Relaxed structures: I-42d CuGaTe2(110) on Cmcm AgCuS(110)

2 cells of CuGaTe2(110) on 3 of AgCuS(110), with [1-10] along [001]; the film is strained by −2.5% and −4.4% in the plane and +2.6% along its normal. The learned potential PET-MAD placed the film on the substrate, for up to three pairs of terminations. DFT then relaxed up to 6 Å on each side of the interface, with the rest of the substrate held and the rest of the film rigid, and the same atoms of each slab alone.

The interface (42 Ag, 64 Cu, 22 Ga, 42 S and 44 Te atoms), relaxed in r2SCAN+rVV10:
214
Lattice="0 8.1124 0 -11.6779 0 0 0 0 61.44" pbc="T T F"
Cu -10.643 6.071 6.949
Cu -6.751 6.071 6.949
Cu -2.858 6.071 6.949
S -8.697 6.085 7.661
S -4.804 6.085 7.661
S -0.912 6.085 7.661
Ag -11.603 0.081 8.448
Ag -7.71 0.081 8.448
Ag -3.818 0.081 8.448
Ag -11.601 3.973 8.45
Ag -7.709 3.973 8.45
Ag -3.816 3.973 8.45
S -10.273 2.026 8.987
S -6.38 2.026 8.987
S -2.487 2.026 8.987
Cu -8.852 6.08 9.945
Cu -4.96 6.08 9.945
Cu -1.067 6.08 9.945
Cu -8.316 2.025 10.2
Cu -4.424 2.025 10.2
Cu -0.531 2.025 10.2
S -10.777 6.085 11.063
S -6.884 6.085 11.063
S -2.992 6.085 11.063
Ag -9.611 0.04 11.707
Ag -5.718 0.04 11.707
Ag -1.826 0.04 11.707
Ag -9.606 4.019 11.709
Ag -5.713 4.019 11.709
Ag -1.821 4.019 11.709
S -8.349 2.028 12.438
S -4.457 2.028 12.438
S -0.564 2.028 12.438
Cu -10.756 6.084 13.308
Cu -6.864 6.084 13.308
Cu -2.971 6.084 13.308
Cu -10.28 2.028 13.587
Cu -6.387 2.028 13.587
Cu -2.494 2.028 13.587
S -8.794 6.084 14.457
S -4.901 6.084 14.457
S -1.009 6.084 14.457
Ag -11.512 0 15.145
Ag -7.619 0 15.145
Ag -3.727 0 15.145
Ag -11.512 4.056 15.145
Ag -7.619 4.056 15.145
Ag -3.727 4.056 15.145
S -10.337 2.028 15.833
S -6.445 2.028 15.833
S -2.552 2.028 15.833
Cu -8.851 6.084 16.703
Cu -4.959 6.084 16.703
Cu -1.066 6.084 16.703
Cu -8.375 2.028 16.982
Cu -4.482 2.028 16.982
Cu -0.59 2.028 16.982
S -10.782 6.084 17.852
S -6.889 6.084 17.852
S -2.997 6.084 17.852
Ag -9.607 0 18.54
Ag -5.714 0 18.54
Ag -1.822 0 18.54
Ag -9.607 4.056 18.54
Ag -5.714 4.056 18.54
Ag -1.822 4.056 18.54
S -8.432 2.028 19.227
S -4.54 2.028 19.227
S -0.647 2.028 19.227
Cu -10.839 6.084 20.098
Cu -6.947 6.084 20.098
Cu -3.054 6.084 20.098
Cu -10.363 2.028 20.377
Cu -6.47 2.028 20.377
Cu -2.577 2.028 20.377
S -8.877 6.084 21.247
S -4.984 6.084 21.247
S -1.092 6.084 21.247
Ag -11.595 0 21.935
Ag -7.702 0 21.935
Ag -3.81 0 21.935
Ag -11.595 4.056 21.935
Ag -7.702 4.056 21.935
Ag -3.81 4.056 21.935
S -10.42 2.028 22.622
S -6.528 2.028 22.622
S -2.635 2.028 22.622
Cu -8.934 6.084 23.492
Cu -5.042 6.084 23.492
Cu -1.149 6.084 23.492
Cu -8.458 2.028 23.771
Cu -4.565 2.028 23.771
Cu -0.673 2.028 23.771
S -10.865 6.084 24.641
S -6.972 6.084 24.641
S -3.08 6.084 24.641
Ag -9.595 4.136 25.434
Ag -5.667 4.141 25.388
Ag -1.705 4.168 25.444
Ag -5.658 8.016 25.423
Ag -1.785 8.043 25.413
Ag -9.624 8.02 25.496
S -8.557 2.027 26.009
S -4.57 2.035 25.974
S -0.648 2.023 26.008
Cu -6.562 2.041 26.922
Cu -11.057 6.019 26.891
Cu -7.08 6.032 26.92
Cu -3.161 6.071 26.894
Cu -2.614 2.056 27.027
Cu -10.435 2.035 27.248
S -9.04 5.959 28.02
S -5.11 6.112 28.08
S -1.224 6.077 28.155
Ag -3.776 8.059 28.595
Ag -3.876 4.146 28.666
Ag -11.558 8.037 28.692
Ag -7.973 8.005 28.658
Ag -11.664 4.091 28.779
Ag -7.693 4.155 28.931
S -6.665 1.903 29.124
S -2.75 2.079 29.26
S -10.562 2.03 29.503
Cu -4.744 1.969 30.115
Cu -8.556 1.964 30.401
Cu -0.872 1.918 30.471
Te -1.96 8.033 31.876
Te -7.673 0.061 32.142
Te -7.713 4.019 32.052
Te -1.873 4.057 32.129
Ga -5.913 2.113 32.187
Cu -6.493 6.044 32.778
Ga -0.61 6.173 32.878
Cu -0.843 1.877 32.959
Cu -2.899 0.102 34.267
Cu -8.816 4.076 34.324
Ga -8.941 0.095 34.409
Te -10.513 2.165 34.416
Ga -3.172 4.027 34.45
Te -4.594 6.233 34.377
Te -4.65 1.931 34.529
Te -10.395 6.045 34.582
Te -7.542 4.061 36.543
Te -1.708 0.004 36.55
Ga -0.187 2.096 36.647
Ga -5.999 6.155 36.601
Te -7.568 0.104 36.66
Cu -6.017 2.073 36.653
Te -1.734 4.167 36.659
Cu -0.175 6.132 36.65
Cu -8.909 0.054 38.797
Ga -3.095 0.053 38.801
Te -10.463 2.025 38.842
Te -4.622 2.136 38.757
Ga -8.934 4.109 38.801
Cu -3.07 4.11 38.797
Te -4.624 6.081 38.842
Te -10.461 6.192 38.757
Te -1.707 4.051 40.934
Te -7.546 8.108 40.934
Te -1.7 0.108 41.02
Ga -6.016 2.079 40.977
Cu -0.149 2.083 40.977
Te -7.539 4.164 41.02
Cu -5.989 6.139 40.977
Ga -0.177 6.135 40.977
Te -10.461 2.136 43.113
Te -4.622 6.192 43.113
Ga -8.934 0.053 43.157
Cu -3.07 0.054 43.153
Te -4.624 2.025 43.197
Cu -8.909 4.11 43.153
Ga -3.095 4.109 43.157
Te -10.463 6.081 43.197
Cu -5.989 2.083 45.333
Ga -0.177 2.079 45.333
Te -7.546 4.051 45.29
Ga -6.016 6.135 45.333
Cu -0.149 6.139 45.333
Te -1.707 8.108 45.29
Te -7.539 0.108 45.375
Te -1.7 4.164 45.375
Cu -8.909 0.054 47.509
Ga -3.095 0.053 47.513
Te -4.622 2.136 47.469
Ga -8.934 4.109 47.513
Cu -3.07 4.11 47.509
Te -10.461 6.192 47.469
Te -10.463 2.025 47.553
Te -4.624 6.081 47.553
Te -7.576 0.007 49.646
Te -1.737 4.064 49.646
Ga -6.003 2.059 49.678
Cu -0.169 2.091 49.667
Cu -6.008 6.147 49.667
Ga -0.164 6.115 49.678
Te -1.702 0.089 49.775
Te -7.541 4.146 49.775
Te -10.455 2.261 51.783
Te -4.616 6.317 51.783
Ga -9.01 0.122 51.858
Te -4.576 1.997 51.858
Ga -3.171 4.178 51.858
Te -10.415 6.053 51.858
Cu -2.818 0.099 52.122
Cu -8.657 4.155 52.122
Ga -0.764 1.941 53.417
Cu -6.53 2.154 53.375
Ga -6.603 5.997 53.417
Cu -0.691 6.211 53.375
Te -7.745 0.079 54.132
Te -1.907 4.136 54.132
Te -7.684 4.031 54.499
Te -1.845 8.087 54.499

The strained slab of I-42d CuGaTe2(110) alone (22 Cu, 22 Ga and 44 Te atoms), relaxed in r2SCAN+rVV10:
88
Lattice="0 8.1124 0 -11.6779 0 0 0 0 35.84" pbc="T T F"
Te -1.872 0.17 6.595
Te -7.71 4.224 6.592
Te -7.752 0.05 6.931
Te -1.913 4.108 6.931
Ga -6.618 2.252 7.645
Ga -0.779 6.309 7.645
Cu -0.72 2.041 7.697
Cu -6.562 6.095 7.699
Cu -2.872 0.052 8.949
Cu -8.709 4.108 8.947
Ga -9.041 0.025 9.206
Te -10.452 2.207 9.209
Ga -3.202 4.082 9.206
Te -4.614 6.262 9.209
Te -4.647 1.934 9.297
Te -10.486 5.99 9.296
Te -1.734 0.044 11.292
Te -7.573 4.1 11.292
Te -7.61 0.128 11.423
Cu -6.047 2.097 11.409
Ga -0.201 2.134 11.399
Te -1.771 4.184 11.423
Ga -6.04 6.19 11.399
Cu -0.207 6.153 11.408
Te -4.653 2.159 13.52
Te -10.492 6.215 13.52
Cu -8.94 0.077 13.561
Ga -3.126 0.076 13.565
Te -10.494 2.048 13.605
Ga -8.965 4.132 13.565
Cu -3.101 4.133 13.561
Te -4.655 6.104 13.605
Te -7.577 0.018 15.697
Ga -6.047 2.102 15.74
Cu -0.18 2.106 15.74
Te -1.738 4.074 15.697
Cu -6.019 6.162 15.74
Ga -0.208 6.159 15.74
Te -1.731 0.131 15.783
Te -7.57 4.187 15.783
Ga -8.965 0.076 17.92
Cu -3.101 0.077 17.916
Te -10.492 2.159 17.876
Cu -8.94 4.133 17.916
Ga -3.126 4.132 17.92
Te -4.653 6.215 17.876
Te -4.655 2.048 17.961
Te -10.494 6.104 17.961
Te -1.738 0.018 20.053
Te -7.57 0.131 20.139
Cu -6.019 2.106 20.096
Ga -0.208 2.102 20.096
Te -7.577 4.074 20.053
Te -1.731 4.187 20.139
Ga -6.047 6.159 20.096
Cu -0.18 6.162 20.096
Te -4.653 2.159 22.232
Te -10.492 6.215 22.232
Cu -8.94 0.077 22.272
Ga -3.126 0.076 22.276
Te -10.494 2.048 22.317
Ga -8.965 4.132 22.276
Cu -3.101 4.133 22.272
Te -4.655 6.104 22.317
Te -7.607 0.03 24.409
Ga -6.034 2.082 24.442
Cu -0.2 2.115 24.43
Te -1.768 4.087 24.409
Ga -0.195 6.138 24.442
Cu -6.039 6.171 24.43
Te -1.733 0.113 24.538
Te -7.572 4.169 24.538
Te -10.486 2.284 26.547
Te -4.647 6.34 26.547
Ga -9.041 0.145 26.622
Te -4.607 2.02 26.622
Ga -3.202 4.201 26.622
Te -10.446 6.076 26.622
Cu -2.849 0.122 26.885
Cu -8.688 4.178 26.885
Cu -6.561 2.178 28.138
Cu -0.722 6.234 28.138
Ga -0.795 1.964 28.181
Ga -6.634 6.021 28.181
Te -7.776 0.102 28.895
Te -1.937 4.159 28.895
Te -7.715 4.054 29.262
Te -1.876 8.11 29.262
